Relaxed structures from a DFT study of a Si dangling bond (backed by two N and one O) near the interface of Si2N2O on Si(001)

They can include metastable forms and reference structures, such as a clean host or a free molecule. Learned potentials proposed many of the starting structures, and made any amorphous part.

A reaction's end (H11N51O25Si161), relaxed in r2SCAN:
248
Lattice="11.5491 0 0 0 11.5491 0 -0.0578 0.2343 28.0609" pbc="T T T"
O 7.38 7.43 0.094
N 11.285 0.284 0.166
H 4.115 9.357 0.257
N 3.383 10.055 0.289
H 3.854 10.952 0.314
N 3.497 3.385 0.355
Si 9.497 3.91 0.719
Si 6.578 11.498 0.69
Si 1.308 0.426 0.933
Si 5.103 3.705 0.931
Si 5.929 7.564 0.875
Si 1.354 7.777 0.895
Si 9.692 0.108 1
Si 10.476 7.814 0.993
Si 2.064 4.07 1.136
Si 2.03 9.86 1.847
Si 5.807 1.813 2.118
Si 9.633 5.87 2.082
Si 5.997 9.621 2.106
Si 5.604 5.686 2.225
Si 9.514 2.072 2.264
Si 9.806 9.687 2.276
Si 1.642 2.159 2.438
Si 1.912 6.013 2.374
Si 3.898 9.756 3.381
Si 3.787 1.921 3.49
Si 7.664 5.807 3.466
Si 7.616 1.992 3.606
Si 11.47 5.79 3.617
Si 7.824 9.609 3.567
Si 0.187 9.741 3.588
Si 3.819 5.935 3.696
Si 11.339 2.051 3.772
Si 3.817 0.043 4.886
Si 3.823 3.886 4.873
Si 7.669 3.935 4.916
Si 7.685 7.704 4.922
Si 11.515 7.792 4.919
Si 3.853 7.903 4.921
Si 7.694 11.574 4.911
Si 11.506 0.052 4.997
Si 11.461 3.959 5.066
Si 1.911 0.074 6.294
Si 5.75 0.063 6.253
Si 1.918 3.897 6.278
Si 5.734 3.942 6.255
Si 9.601 7.744 6.311
Si 1.907 7.785 6.273
Si 5.762 7.806 6.298
Si 9.58 11.597 6.331
Si 9.534 3.939 6.359
Si 5.757 2.01 7.61
Si 1.932 5.83 7.616
Si 5.728 5.847 7.64
Si 1.917 1.995 7.653
Si 9.575 1.99 7.672
Si 9.574 5.842 7.707
Si 1.893 9.7 7.654
Si 5.756 9.727 7.663
Si 9.571 9.678 7.685
Si 3.842 2.022 8.994
Si 7.651 2.007 9.017
Si 11.525 1.999 8.998
Si 0.004 5.799 8.987
Si 3.816 5.819 9.017
Si 7.638 5.834 9.037
Si 3.823 9.715 9.019
Si 11.525 9.691 9.02
Si 7.653 9.723 9.054
Si 0.001 7.722 10.323
Si 3.821 7.755 10.333
Si -0.02 0.092 10.364
Si 3.833 0.126 10.366
Si 7.654 0.118 10.409
Si -0.01 3.897 10.4
Si 3.814 3.904 10.417
Si 7.654 3.9 10.417
Si 7.637 7.767 10.361
Si 9.609 7.727 11.635
Si 9.61 0.104 11.725
Si 1.91 0.163 11.722
Si 5.715 7.725 11.711
Si 1.913 7.758 11.695
Si 5.723 0.126 11.774
Si 1.891 3.896 11.815
Si 5.729 3.878 11.795
Si 9.607 3.891 11.763
Si 9.621 9.654 12.945
Si 1.903 9.741 12.953
Si 5.692 9.675 12.988
Si 5.744 5.813 13.117
Si 1.92 5.869 13.114
Si 9.571 5.857 13.057
Si 9.654 1.978 13.176
Si 1.888 1.994 13.261
Si 5.717 2.008 13.257
Si 7.665 9.54 14.204
Si 3.77 9.696 14.339
Si -0.004 9.823 14.276
Si 11.49 5.987 14.387
Si 7.733 1.934 14.527
Si 3.849 5.797 14.509
Si 7.676 5.772 14.47
Si 3.787 1.984 14.709
Si 11.514 2.036 14.689
Si 7.659 11.364 15.594
Si 7.598 7.745 15.73
Si 3.777 7.8 15.717
Si -0.022 7.994 15.662
Si -0.001 4.184 15.846
Si 7.822 3.883 15.902
Si 3.796 11.441 15.909
Si 11.435 11.49 15.937
Si 3.807 3.999 16.087
Si 9.558 8.215 16.904
Si 5.845 10.688 16.893
Si 1.854 7.863 17.073
Si 5.65 8.173 17.058
Si 5.899 3.663 17.223
Si 1.824 11.101 17.249
Si 9.366 11.113 17.165
Si 9.738 4.411 17.321
Si 1.797 4.637 17.321
O 9.289 1.002 18.001
N 1.683 6.299 18.021
N 1.906 9.442 17.973
N 9.104 9.583 18.052
N 6.088 2.188 18.263
H 10.079 3.344 18.286
O 5.319 7.261 18.427
O 1.49 3.499 18.487
Si 9.767 6.575 18.459
N 1.925 0.65 18.6
N 6.317 4.687 18.62
Si 6.155 0.489 18.722
N 8.258 7.146 19.09
Si 1.725 2.196 19.411
Si 5.504 5.969 19.413
Si 8.851 1.45 19.485
Si 6.647 3.259 19.504
Si 8.301 8.841 19.474
N 11.016 7.045 19.641
N 4.856 11.205 19.605
Si 3.313 0.334 19.704
Si 1.108 6.553 19.669
Si 1.651 9.452 19.675
N 7.498 0.47 19.874
H 7.917 6.666 19.917
O 6.817 9.379 19.924
N 3.373 2.041 19.951
N 8.246 3.009 19.97
N 4.105 5.124 19.975
O 0.072 9.656 20.015
N 2.102 7.906 20.329
O 10.123 1.153 20.446
Si 4.117 3.402 20.646
N 2.512 10.624 20.605
Si 10.845 8.404 20.715
Si 5.513 10 20.739
O 5.709 3.115 20.842
N 1.327 5.305 20.766
O 6.269 6.458 20.826
N 0.807 2.474 20.932
N 9.225 8.781 20.944
Si 2.991 5.458 21.214
N 4.73 8.576 21.414
Si 7.495 0.326 21.59
Si 10.849 2.049 21.591
Si 8.437 3.256 21.685
O 10.05 3.479 21.792
Si 1.33 3.897 21.769
Si 3.081 8.113 21.787
N 3.047 3.866 21.852
N 6.03 11.117 21.988
H 7.697 4.429 22.127
Si 5.908 7.442 22.095
O -0.016 8.216 22.181
Si 2.422 10.759 22.279
N 8.715 10.969 22.338
N 8.038 1.761 22.49
N 3.054 6.562 22.492
Si 8.682 9.286 22.484
N 7.163 8.469 22.742
O 3.612 11.714 22.719
O 1.075 11.372 22.881
N 2.614 9.237 22.978
Si 5.134 0.301 23.216
N 10.758 1.4 23.213
Si 9.135 0.706 23.41
N 5.173 2.011 23.384
H 6.049 2.515 23.407
N 0.807 4.261 23.429
N 5.375 6.382 23.455
H 6.776 8.805 23.625
Si 11.102 8.078 23.738
O 7.94 6.056 23.839
Si 0.81 1.057 23.899
N 10.533 6.497 23.903
N 9.729 9.119 23.923
N 2.197 2.098 23.951
Si 3.772 5.935 23.955
Si 3.873 2.579 24.292
N 3.506 4.279 24.401
Si 11.311 5.101 24.415
Si 1.895 3.657 24.634
Si 6.525 5.974 24.599
Si 2.241 9.323 24.633
Si 9.207 5.944 24.791
N 0.888 8.225 24.837
N 5.397 11.354 24.824
N 8.508 11.558 24.903
N 9.861 4.352 24.994
H 1.897 10.674 24.994
H 5.279 10.4 25.137
O 6.54 4.482 25.228
Si 9.204 10.034 25.288
N 3.176 6.702 25.383
O 0.578 0.695 25.467
O 3.526 9.182 25.707
O 6.444 7.13 25.751
N 0.6 5.566 25.887
Si 1.486 6.978 25.868
N 4.117 2.075 25.975
Si 5.43 0.999 26.056
N 6.869 1.973 26.121
O 8.077 9.197 26.126
O 8.925 6.687 26.209
N 9.787 1.751 26.277
N 1.635 3.29 26.308
O 10.408 10.501 26.288
Si 8.257 0.991 26.355
Si 9.754 3.443 26.431
Si 10.964 0.494 26.543
Si 6.876 3.636 26.597
Si 7.713 7.699 26.594
Si 3.577 7.81 26.622
Si 2.933 2.497 27.141
Si 0.779 4.445 27.248
N 8.369 3.893 27.359
N 2.007 7.642 27.379
H 2.884 10.284 27.433
O 5.489 11.698 27.459
O 5.782 4.233 27.584
H 10.006 8.181 27.644
N 10.784 3.964 27.69
O 4.743 7.867 27.717
O 2.339 1.118 27.813
N 8.151 0.31 28

A reaction's end (H11N51O25Si161), relaxed in r2SCAN:
248
Lattice="11.5491 0 0 0 11.5491 0 -0.0578 0.2343 28.0609" pbc="T T T"
O 7.36 7.46 0.11
N 11.246 0.291 0.209
N 3.463 3.342 0.383
Si 9.467 3.929 0.711
Si 6.485 11.465 0.68
Si 1.318 0.373 0.902
Si 5.069 3.703 0.931
Si 5.891 7.61 0.865
Si 1.375 7.755 0.925
Si 9.631 0.112 1.014
Si 10.481 7.814 0.995
Si 2.028 4.037 1.144
Si 1.87 9.824 2.043
Si 5.776 1.804 2.103
Si 9.615 5.877 2.08
Si 5.93 9.627 2.101
Si 5.575 5.703 2.196
Si 9.473 2.083 2.256
Si 9.734 9.675 2.256
Si 1.638 2.107 2.423
Si 1.909 5.979 2.386
Si 3.87 9.758 3.381
Si 3.777 1.92 3.488
Si 7.635 5.813 3.45
Si 7.581 1.994 3.597
Si 11.456 5.781 3.608
Si 7.761 9.612 3.569
Si 0.069 9.752 3.622
Si 11.319 2.045 3.741
Si 3.817 5.928 3.7
Si 3.811 0.046 4.886
Si 3.816 3.88 4.875
Si 7.648 3.939 4.903
Si 7.664 7.702 4.917
Si 11.515 7.769 4.924
Si 3.846 7.898 4.919
Si 7.677 11.579 4.907
Si 11.49 0.08 5.014
Si 11.454 3.947 5.051
Si 1.908 0.071 6.294
Si 5.74 0.059 6.256
Si 1.91 3.893 6.271
Si 5.724 3.939 6.256
Si 9.522 3.933 6.34
Si 9.586 7.749 6.301
Si 1.907 7.784 6.276
Si 5.751 7.802 6.302
Si 9.558 11.593 6.334
Si 5.75 2.007 7.609
Si 1.926 5.824 7.613
Si 5.719 5.842 7.641
Si 1.912 1.995 7.652
Si 9.568 1.991 7.667
Si 9.573 5.838 7.691
Si 1.886 9.699 7.656
Si 5.75 9.723 7.664
Si 9.563 9.675 7.687
Si 3.838 2.019 8.993
Si 7.646 2.002 9.013
Si 11.52 1.996 8.995
Si 0 5.796 8.982
Si 3.81 5.815 9.017
Si 7.637 5.83 9.027
Si 3.819 9.712 9.02
Si 11.519 9.688 9.021
Si 7.646 9.718 9.055
Si 0.001 7.717 10.321
Si 3.82 7.752 10.333
Si -0.022 0.09 10.363
Si 3.833 0.123 10.366
Si 7.654 0.115 10.407
Si -0.01 3.894 10.396
Si 3.813 3.899 10.416
Si 7.655 3.897 10.409
Si 7.637 7.759 10.358
Si 9.609 7.721 11.631
Si 9.61 0.1 11.724
Si 1.911 0.159 11.723
Si 5.718 7.719 11.709
Si 1.915 7.752 11.695
Si 5.725 0.123 11.773
Si 1.892 3.891 11.813
Si 5.732 3.874 11.79
Si 9.607 3.885 11.757
Si 9.626 9.648 12.939
Si 1.911 9.736 12.952
Si 5.701 9.67 12.986
Si 5.75 5.806 13.114
Si 1.927 5.862 13.114
Si 9.574 5.85 13.05
Si 9.656 1.976 13.172
Si 1.894 1.991 13.262
Si 5.724 2.005 13.255
Si 7.676 9.539 14.205
Si 3.781 9.688 14.336
Si 0.001 9.815 14.269
Si 11.493 5.974 14.378
Si 7.739 1.935 14.527
Si 3.86 5.785 14.511
Si 7.682 5.771 14.467
Si 3.797 1.981 14.709
Si 11.517 2.031 14.683
Si -0.022 7.98 15.647
Si 7.677 11.364 15.594
Si 7.607 7.744 15.731
Si 3.79 7.79 15.713
Si 0.009 4.176 15.841
Si 7.835 3.886 15.901
Si 3.814 11.434 15.903
Si 11.445 11.485 15.926
Si 3.827 3.991 16.098
Si 9.568 8.211 16.905
Si 5.866 10.69 16.896
Si 1.855 7.842 17.049
Si 5.661 8.169 17.061
Si 5.928 3.664 17.241
Si 1.836 11.098 17.229
Si 9.387 11.115 17.169
Si 9.751 4.412 17.319
Si 1.806 4.623 17.32
N 1.905 9.426 17.93
O 9.331 0.999 18.013
N 1.684 6.286 18.009
N 9.121 9.582 18.049
N 6.14 2.192 18.27
H 10.088 3.341 18.278
O 5.336 7.255 18.429
O 1.494 3.492 18.487
Si 9.78 6.574 18.463
N 1.951 0.656 18.572
N 6.348 4.688 18.637
Si 6.21 0.496 18.724
N 8.273 7.149 19.094
Si 1.739 2.191 19.417
Si 5.521 5.966 19.423
Si 8.906 1.441 19.506
Si 6.693 3.259 19.523
Si 8.321 8.844 19.477
N 11.03 7.042 19.645
Si 1.675 9.427 19.629
N 4.906 11.224 19.593
Si 3.356 0.338 19.652
Si 1.119 6.537 19.665
N 7.544 0.466 19.88
N 3.398 2.043 19.931
H 7.93 6.67 19.922
O 6.837 9.377 19.927
N 8.295 3.003 19.99
N 4.121 5.125 19.982
O 0.105 9.647 20.003
N 2.12 7.889 20.304
O 10.164 1.114 20.468
N 2.588 10.579 20.509
Si 4.136 3.4 20.647
Si 10.867 8.408 20.715
Si 5.535 10.011 20.736
O 5.732 3.116 20.844
N 1.339 5.297 20.769
O 6.281 6.462 20.834
N 0.829 2.461 20.933
N 9.248 8.79 20.944
Si 3 5.455 21.222
N 4.745 8.587 21.416
Si 7.529 0.33 21.598
Si 10.913 1.954 21.655
Si 8.505 3.237 21.708
O 10.116 3.403 21.844
Si 1.336 3.881 21.773
Si 3.091 8.12 21.762
N 3.061 3.863 21.853
N 6.059 11.124 21.986
H 7.787 4.43 22.142
Si 5.917 7.448 22.101
O -0.005 8.229 22.189
Si 2.434 10.788 22.159
N 8.727 10.964 22.357
N 8.06 1.756 22.506
N 3.059 6.579 22.49
Si 8.694 9.289 22.485
O 1.084 11.505 22.596
O 3.641 11.728 22.612
N 7.179 8.467 22.742
N 2.594 9.277 22.925
Si 5.141 0.336 23.175
N 10.797 1.3 23.271
Si 9.162 0.701 23.435
N 5.189 2.039 23.384
H 6.078 2.52 23.417
N 0.815 4.268 23.437
N 5.375 6.403 23.468
H 6.806 8.788 23.636
Si 11.101 8.101 23.744
O 7.94 6.071 23.861
N 10.544 6.517 23.915
N 9.729 9.132 23.938
Si 0.958 0.876 23.992
N 2.242 2.098 23.96
Si 3.767 5.963 23.968
Si 3.894 2.617 24.293
N 3.504 4.308 24.41
Si 11.317 5.11 24.419
Si 1.897 3.637 24.628
Si 6.521 5.979 24.611
Si 2.258 9.334 24.577
H 3.049 11.386 24.728
Si 9.214 5.969 24.804
N 5.302 11.374 24.802
N 0.889 8.298 24.855
N 2.084 11.069 24.865
N 8.455 11.567 24.92
N 9.856 4.372 24.995
H 5.308 10.406 25.091
O 6.522 4.479 25.224
Si 9.19 10.06 25.293
N 3.173 6.761 25.386
O 0.428 1.046 25.558
O 3.473 9.234 25.715
O 6.444 7.128 25.774
N 0.581 5.61 25.9
Si 1.487 7.009 25.881
H 1.967 11.223 25.861
N 4.093 2.083 25.983
Si 5.369 0.979 26.084
O 8.088 9.206 26.148
N 6.797 1.967 26.176
O 8.933 6.711 26.225
O 10.415 10.579 26.25
N 1.651 3.34 26.321
Si 8.173 0.978 26.385
N 9.655 1.788 26.377
Si 9.699 3.478 26.434
Si 10.879 0.597 26.587
Si 6.829 3.646 26.608
Si 7.709 7.71 26.613
Si 3.558 7.884 26.646
H 0.793 10.008 26.995
Si 2.906 2.48 27.146
Si 0.758 4.467 27.246
H 1.465 10.099 27.298
N 8.319 3.958 27.362
N 2.01 7.629 27.412
O 5.403 11.623 27.449
O 5.719 4.253 27.574
H 10.034 8.2 27.639
N 10.753 3.987 27.68
O 4.728 7.989 27.717
O 2.323 1.051 27.763
N 8.078 0.269 28.021

A reaction's end (H11N51O25Si161), relaxed in r2SCAN:
248
Lattice="11.5491 0 0 0 11.5491 0 -0.0578 0.2343 28.0609" pbc="T T T"
O 7.38 7.43 0.094
N 11.285 0.284 0.166
H 4.113 9.354 0.257
N 3.383 10.055 0.289
H 3.858 10.95 0.312
N 3.497 3.385 0.355
Si 9.497 3.91 0.719
Si 6.578 11.498 0.691
Si 1.307 0.427 0.933
Si 5.103 3.705 0.931
Si 5.929 7.564 0.875
Si 1.354 7.777 0.895
Si 9.692 0.108 1
Si 10.477 7.814 0.993
Si 2.064 4.07 1.136
Si 2.03 9.861 1.847
Si 5.807 1.813 2.119
Si 9.633 5.87 2.082
Si 5.997 9.621 2.106
Si 5.603 5.686 2.225
Si 9.514 2.072 2.264
Si 9.806 9.687 2.276
Si 1.642 2.159 2.438
Si 1.912 6.014 2.374
Si 3.898 9.756 3.381
Si 3.787 1.921 3.49
Si 7.664 5.807 3.466
Si 7.616 1.992 3.606
Si 11.47 5.79 3.617
Si 7.823 9.609 3.567
Si 0.187 9.741 3.588
Si 3.819 5.935 3.696
Si 11.339 2.051 3.772
Si 3.817 0.043 4.886
Si 3.823 3.886 4.874
Si 7.669 3.935 4.916
Si 7.685 7.704 4.922
Si 11.514 7.792 4.919
Si 3.853 7.903 4.921
Si 7.694 11.574 4.911
Si 11.506 0.052 4.997
Si 11.461 3.959 5.066
Si 1.911 0.074 6.294
Si 5.75 0.063 6.253
Si 1.918 3.897 6.278
Si 5.733 3.942 6.255
Si 9.601 7.744 6.311
Si 1.906 7.785 6.273
Si 5.761 7.806 6.298
Si 9.58 11.597 6.331
Si 9.534 3.939 6.359
Si 5.756 2.01 7.61
Si 1.932 5.83 7.616
Si 5.727 5.847 7.64
Si 1.917 1.995 7.653
Si 9.575 1.99 7.672
Si 9.574 5.842 7.707
Si 1.893 9.7 7.654
Si 5.756 9.727 7.664
Si 9.571 9.678 7.685
Si 3.842 2.022 8.994
Si 7.65 2.007 9.017
Si 11.525 1.999 8.998
Si 0.004 5.799 8.987
Si 3.815 5.819 9.017
Si 7.638 5.834 9.037
Si 3.823 9.715 9.019
Si 11.525 9.691 9.02
Si 7.652 9.723 9.054
Si 0.001 7.722 10.323
Si 3.821 7.755 10.333
Si -0.02 0.092 10.364
Si 3.833 0.126 10.366
Si 7.654 0.118 10.409
Si -0.01 3.897 10.4
Si 3.814 3.904 10.417
Si 7.654 3.9 10.417
Si 7.637 7.767 10.362
Si 9.608 7.727 11.635
Si 9.61 0.104 11.725
Si 1.91 0.163 11.722
Si 5.715 7.725 11.711
Si 1.913 7.758 11.695
Si 5.723 0.126 11.774
Si 1.891 3.896 11.815
Si 5.728 3.878 11.795
Si 9.607 3.891 11.763
Si 9.621 9.654 12.945
Si 1.903 9.741 12.953
Si 5.692 9.675 12.988
Si 5.744 5.813 13.117
Si 1.92 5.869 13.114
Si 9.571 5.857 13.057
Si 9.654 1.978 13.176
Si 1.887 1.994 13.261
Si 5.717 2.007 13.257
Si 7.665 9.54 14.204
Si 3.77 9.696 14.339
Si -0.004 9.823 14.276
Si 11.49 5.987 14.387
Si 7.732 1.934 14.527
Si 3.849 5.797 14.509
Si 7.675 5.772 14.47
Si 3.787 1.984 14.709
Si 11.514 2.036 14.689
Si 7.658 11.363 15.594
Si 7.598 7.745 15.73
Si 3.777 7.8 15.717
Si -0.022 7.994 15.662
Si -0.001 4.184 15.846
Si 7.822 3.882 15.902
Si 3.796 11.441 15.909
Si 11.435 11.49 15.937
Si 3.807 3.999 16.087
Si 9.557 8.215 16.904
Si 5.844 10.688 16.893
Si 1.853 7.863 17.073
Si 5.65 8.173 17.058
Si 5.899 3.663 17.223
Si 1.824 11.101 17.249
Si 9.366 11.113 17.165
Si 9.738 4.411 17.321
Si 1.797 4.637 17.321
O 9.289 1.002 18.001
N 1.683 6.299 18.021
N 1.905 9.442 17.973
N 9.104 9.583 18.052
N 6.088 2.188 18.263
H 10.078 3.344 18.286
O 5.319 7.261 18.427
O 1.489 3.499 18.487
Si 9.767 6.575 18.459
N 1.925 0.65 18.6
N 6.317 4.687 18.62
Si 6.155 0.489 18.722
N 8.258 7.146 19.09
Si 1.725 2.196 19.411
Si 5.504 5.969 19.413
Si 8.851 1.45 19.485
Si 6.647 3.259 19.504
Si 8.301 8.841 19.474
N 11.016 7.045 19.641
N 4.856 11.205 19.605
Si 3.313 0.334 19.704
Si 1.107 6.553 19.669
Si 1.651 9.452 19.675
N 7.498 0.47 19.874
H 7.917 6.665 19.917
O 6.817 9.379 19.924
N 3.373 2.041 19.951
N 8.246 3.009 19.97
N 4.105 5.124 19.975
O 0.072 9.656 20.015
N 2.102 7.906 20.329
O 10.122 1.153 20.446
Si 4.116 3.402 20.646
N 2.511 10.624 20.605
Si 10.845 8.404 20.715
Si 5.513 10 20.739
O 5.709 3.115 20.842
N 1.327 5.305 20.766
O 6.269 6.458 20.826
N 0.807 2.474 20.932
N 9.225 8.781 20.944
Si 2.991 5.458 21.214
N 4.73 8.576 21.414
Si 7.495 0.326 21.59
Si 10.849 2.049 21.591
Si 8.437 3.256 21.685
O 10.05 3.479 21.792
Si 1.33 3.897 21.769
Si 3.081 8.113 21.787
N 3.047 3.866 21.852
N 6.03 11.117 21.988
H 7.697 4.429 22.127
Si 5.908 7.442 22.095
O -0.016 8.216 22.181
Si 2.422 10.759 22.279
N 8.715 10.969 22.338
N 8.038 1.761 22.49
N 3.054 6.562 22.492
Si 8.682 9.286 22.484
N 7.163 8.469 22.742
O 3.612 11.714 22.719
O 1.075 11.372 22.881
N 2.614 9.237 22.978
Si 5.134 0.301 23.216
N 10.758 1.4 23.213
Si 9.135 0.706 23.41
N 5.173 2.011 23.384
H 6.049 2.515 23.408
N 0.807 4.261 23.429
N 5.375 6.382 23.455
H 6.776 8.805 23.625
Si 11.102 8.078 23.738
O 7.94 6.056 23.839
Si 0.81 1.057 23.899
N 10.533 6.497 23.903
N 9.729 9.119 23.923
N 2.197 2.098 23.951
Si 3.771 5.934 23.955
Si 3.873 2.579 24.292
N 3.506 4.279 24.401
Si 11.311 5.101 24.415
Si 1.895 3.657 24.634
Si 6.525 5.974 24.599
Si 2.241 9.323 24.633
Si 9.207 5.944 24.791
N 0.888 8.225 24.837
N 5.397 11.354 24.824
N 8.507 11.558 24.903
N 9.861 4.352 24.994
H 1.897 10.674 24.995
H 5.28 10.4 25.137
O 6.54 4.483 25.229
Si 9.204 10.034 25.288
N 3.176 6.701 25.383
O 0.578 0.695 25.467
O 3.526 9.181 25.707
O 6.444 7.13 25.751
N 0.6 5.566 25.887
Si 1.486 6.978 25.868
N 4.117 2.075 25.975
Si 5.43 0.999 26.056
N 6.869 1.973 26.121
O 8.077 9.197 26.127
O 8.925 6.688 26.209
N 9.787 1.751 26.277
N 1.635 3.29 26.308
O 10.408 10.501 26.288
Si 8.257 0.991 26.355
Si 9.754 3.443 26.431
Si 10.964 0.494 26.543
Si 6.876 3.636 26.597
Si 7.713 7.699 26.594
Si 3.577 7.81 26.622
Si 2.933 2.497 27.141
Si 0.779 4.445 27.248
N 8.369 3.893 27.359
N 2.007 7.641 27.379
H 2.884 10.285 27.433
O 5.489 11.698 27.459
O 5.782 4.233 27.585
H 10.006 8.181 27.644
N 10.784 3.964 27.69
O 4.743 7.867 27.718
O 2.339 1.118 27.813
N 8.151 0.31 28
